Relaxed crystal structures

Li2SeO4·H2O (P21), relaxed in r2SCAN+rVV10:
{"group": "P2_1", "cell": {"a": 5.528, "b": 4.917, "c": 8.322, "beta": 107.19}, "sites": [["Se", "2a", 0.2773, 0, 0.2063], ["O", "2a", 0.9835, 0.0912, 0.1792], ["O", "2a", 0.4547, 0.1197, 0.3874], ["O", "2a", 0.3796, 0.1229, 0.0542], ["O", "2a", 0.3087, 0.6661, 0.2094], ["O", "2a", 0.9097, 0.4704, 0.4139], ["Li", "2a", 0.316, 0.5012, 0.9951], ["Li", "2a", 0.5581, 0.4935, 0.3974], ["H", "2a", 0.9618, 0.401, 0.3197], ["H", "2a", 0.0032, 0.637, 0.4549]]}

MgSeO3·6H2O (R3), relaxed in r2SCAN+rVV10:
{"group": "R3", "cell": {"a": 8.925, "c": 8.326}, "sites": [["Mg", "3a", 0, 0, 0], ["Se", "3a", 0, 0, 0.5449], ["O", "9b", 0.1887, 0.1385, 0.4486], ["O", "9b", 0.1907, 0.0061, 0.1526], ["O", "9b", 0.1869, 0.1921, 0.858], ["H", "9b", 0.1779, 0.0339, 0.2651], ["H", "9b", 0.1963, 0.8968, 0.1531], ["H", "9b", 0.3132, 0.2491, 0.8402], ["H", "9b", 0.1585, 0.2806, 0.8262]]}

KSr(OH)Se·4H2O (P4mm), relaxed in r2SCAN+rVV10:
{"group": "P4mm", "cell": {"a": 4.393, "c": 9.115}, "sites": [["Sr", "1a", 0, 0, 0], ["K", "1a", 0, 0, 0.4444], ["Se", "1b", 0.5, 0.5, 0.8781], ["O", "2c", 0.5, 0, 0.1809], ["H", "4f", 0.5, 0.1815, 0.2465], ["O", "1b", 0.5, 0.5, 0.3389], ["H", "1b", 0.5, 0.5, 0.4446], ["O", "2c", 0.5, 0, 0.6115], ["H", "4f", 0.5, 0.1706, 0.6822]]}

K2Sr(OH)2Se·6H2O (P4mm), relaxed in r2SCAN+rVV10:
{"group": "P4mm", "cell": {"a": 4.448, "c": 12.87}, "sites": [["Sr", "1a", 0, 0, 0], ["K", "1a", 0, 0, 0.3107], ["K", "1a", 0, 0, 0.6096], ["Se", "1b", 0.5, 0.5, 0.917], ["O", "2c", 0.5, 0, 0.129], ["H", "4f", 0.5, 0.1804, 0.1749], ["O", "1b", 0.5, 0.5, 0.2389], ["H", "1b", 0.5, 0.5, 0.3137], ["O", "2c", 0.5, 0, 0.4321], ["H", "4f", 0.5, 0.1786, 0.4786], ["O", "1b", 0.5, 0.5, 0.5406], ["H", "1b", 0.5, 0.5, 0.6154], ["O", "2c", 0.5, 0, 0.7287], ["H", "4f", 0.5, 0.169, 0.7784]]}

K2Ca(OH)2Se·6H2O (P4mm), relaxed in r2SCAN+rVV10:
{"group": "P4mm", "cell": {"a": 4.364, "c": 12.968}, "sites": [["Ca", "1a", 0, 0, 0], ["K", "1a", 0, 0, 0.3053], ["K", "1a", 0, 0, 0.6086], ["Se", "1b", 0.5, 0.5, 0.9188], ["O", "2c", 0.5, 0, 0.1187], ["H", "4f", 0.5, 0.1819, 0.165], ["O", "1b", 0.5, 0.5, 0.2327], ["H", "1b", 0.5, 0.5, 0.3069], ["O", "2c", 0.5, 0, 0.4277], ["H", "4f", 0.5, 0.1801, 0.4745], ["O", "1b", 0.5, 0.5, 0.5398], ["H", "1b", 0.5, 0.5, 0.6141], ["O", "2c", 0.5, 0, 0.7293], ["H", "4f", 0.5, 0.1713, 0.7789]]}
